Relaxed crystal structures

Na3ZnB5O10 (P21/c), relaxed in r2SCAN:
{"group": "P2_1/c", "cell": {"a": 6.509, "b": 18.165, "c": 7.901, "beta": 114.26}, "sites": [["Na", "4e", 0.1297, 0.0695, 0.3431], ["Na", "4e", 0.1676, 0.0802, 0.8918], ["Na", "4e", 0.2948, 0.7411, 0.4198], ["Zn", "4e", 0.3562, 0.5959, 0.1974], ["B", "4e", 0.0504, 0.1953, 0.5019], ["B", "4e", 0.296, 0.2031, 0.1701], ["B", "4e", 0.317, 0.5768, 0.841], ["B", "4e", 0.3273, 0.5715, 0.5353], ["B", "4e", 0.4375, 0.1658, 0.7295], ["O", "4e", 0.0865, 0.2289, 0.041], ["O", "4e", 0.126, 0.6741, 0.1488], ["O", "4e", 0.1999, 0.1455, 0.6238], ["O", "4e", 0.2437, 0.5456, 0.6621], ["O", "4e", 0.2585, 0.5435, 0.9647], ["O", "4e", 0.2601, 0.5403, 0.3678], ["O", "4e", 0.3306, 0.1304, 0.1956], ["O", "4e", 0.432, 0.6425, 0.8748], ["O", "4e", 0.461, 0.2456, 0.7589], ["O", "4e", 0.4769, 0.6299, 0.5877]]}

Na2Al2O(BO3)2 (P-31c), relaxed in r2SCAN:
{"group": "P-31c", "cell": {"a": 4.819, "c": 15.245}, "sites": [["Na", "2b", 0, 0, 0], ["Na", "2a", 0, 0, 0.25], ["Al", "4f", "1/3", "2/3", 0.1373], ["B", "4f", "2/3", "1/3", 0.1021], ["O", "12i", 0.392, 0.3525, 0.1023], ["O", "2c", "1/3", "2/3", 0.25]]}

NaLiB4O7 (Fdd2), relaxed in r2SCAN:
{"group": "Fdd2", "cell": {"a": 14.231, "b": 13.221, "c": 10.166}, "sites": [["Li", "16b", 0.1311, 0.9979, 0.852], ["Na", "16b", 0.9897, 0.1521, 0.3488], ["B", "16b", 0.1204, 0.0446, 0.1667], ["B", "16b", 0.0439, 0.1273, 0.6853], ["B", "16b", 0.0259, 0.9127, 0.0493], ["B", "16b", 0.9235, 0.0349, 0.5679], ["O", "16b", 0.2011, 0.0716, 0.2274], ["O", "16b", 0.0843, 0.2062, 0.7486], ["O", "16b", 0.1058, 0.9447, 0.1355], ["O", "16b", 0.9547, 0.1322, 0.6334], ["O", "16b", 0.0548, 0.1169, 0.135], ["O", "16b", 0.095, 0.0393, 0.6743], ["O", "8a", 0, 0, -0.0345], ["O", "8a", 0, 0, 0.4839]]}

NaSiBO4 (P63), relaxed in r2SCAN:
{"group": "P6_3", "cell": {"a": 9.246, "c": 7.716}, "sites": [["Na", "2a", 0, 0, 0.995], ["Na", "6c", 0.0051, 0.4537, 0.9612], ["B", "2b", "1/3", "2/3", 0.1609], ["Si", "2b", "1/3", "2/3", 0.7588], ["Si", "6c", 0.0972, 0.3264, 0.275], ["B", "6c", 0.0971, 0.3282, 0.6435], ["O", "2b", "1/3", "2/3", -0.0318], ["O", "6c", 0.0199, 0.2973, 0.4697], ["O", "6c", 0.1646, 0.5055, 0.688], ["O", "6c", 0.1794, 0.5219, 0.2244], ["O", "6c", 0.2251, 0.2555, 0.2716], ["O", "6c", 0.225, 0.2796, 0.6399]]}

Na3Si5B3O16 (P63), relaxed in r2SCAN:
{"group": "P6_3", "cell": {"a": 9.345, "c": 7.819}, "sites": [["Na", "6c", -0.0044, 0.444, 0.961], ["Si", "2b", "1/3", "2/3", 0.1614], ["Si", "2b", "1/3", "2/3", 0.7436], ["Si", "6c", 0.0857, 0.3091, 0.2823], ["B", "6c", 0.0911, 0.3247, 0.6442], ["O", "2b", "1/3", "2/3", 0.9552], ["O", "6c", 0.0167, 0.298, 0.4737], ["O", "6c", 0.1637, 0.5068, 0.6832], ["O", "6c", 0.1664, 0.5087, 0.2297], ["O", "6c", 0.2333, 0.2688, 0.2728], ["O", "6c", 0.2193, 0.2809, 0.6471]]}

Na3Si5B3O16 (P63), relaxed in PBEsol:
{"group": "P6_3", "cell": {"a": 9.383, "c": 7.848}, "sites": [["Na", "6c", -0.0053, 0.4437, 0.961], ["Si", "2b", "1/3", "2/3", 0.1611], ["Si", "2b", "1/3", "2/3", 0.7432], ["Si", "6c", 0.0865, 0.309, 0.2823], ["B", "6c", 0.0921, 0.3252, 0.6441], ["O", "2b", "1/3", "2/3", 0.9548], ["O", "6c", 0.018, 0.2982, 0.474], ["O", "6c", 0.1638, 0.5064, 0.6829], ["O", "6c", 0.1662, 0.5086, 0.2295], ["O", "6c", 0.2341, 0.2685, 0.2725], ["O", "6c", 0.2201, 0.2813, 0.6471]]}

NaSb(BO3)2 (R-3), relaxed in r2SCAN:
{"group": "R-3", "cell": {"a": 4.806, "c": 16.025}, "sites": [["Na", "3a", 0, 0, 0], ["Sb", "3b", 0, 0, 0.5], ["B", "6c", 0, 0, 0.2362], ["O", "18f", 0.2654, -0.0376, 0.2385]]}

NaTa(BO3)2 (R-3), relaxed in r2SCAN:
{"group": "R-3", "cell": {"a": 4.903, "c": 15.754}, "sites": [["Na", "3a", 0, 0, 0], ["Ta", "3b", 0, 0, 0.5], ["B", "6c", 0, 0, 0.2398], ["O", "18f", 0.2469, -0.0569, 0.2398]]}

NaB2AsO6 (R-3), relaxed in r2SCAN:
{"group": "R-3", "cell": {"a": 4.628, "c": 15.723}, "sites": [["Na", "3a", 0, 0, 0], ["As", "3b", 0, 0, 0.5], ["B", "6c", 0, 0, 0.2303], ["O", "18f", 0.2692, -0.0491, 0.2345]]}

NaB2AsO6 (Fdd2), relaxed in r2SCAN:
{"group": "Fdd2", "cell": {"a": 6.478, "b": 6.395, "c": 20.659}, "sites": [["Na", "8a", 0, 0, 0.843], ["As", "8a", 0, 0, -0.0038], ["B", "8a", 0, 0, 0.3389], ["B", "8a", 0, 0, 0.6577], ["O", "16b", 0.2024, 0.9367, 0.0438], ["O", "16b", 0.4344, 0.8151, 0.1222], ["O", "16b", 0.3144, 0.0451, 0.1997]]}

NaB2AsO6 (Pna21), relaxed in r2SCAN:
{"group": "Pna2_1", "cell": {"a": 9.742, "b": 8.145, "c": 6.815}, "sites": [["Na", "4a", 0.6163, 0.3691, 0.456], ["As", "4a", 0.2405, 0.2663, -0.0122], ["B", "4a", -0.0088, 0.3025, 0.7918], ["B", "4a", 0.0717, 0.5367, 0.0061], ["O", "4a", -0.0157, 0.4623, 0.8824], ["O", "4a", 0.0436, 0.6872, 0.0851], ["O", "4a", 0.1308, 0.2243, 0.7979], ["O", "4a", 0.197, 0.4654, 0.0593], ["O", "4a", 0.2654, 0.641, 0.6728], ["O", "4a", 0.3989, 0.3147, -0.1027]]}
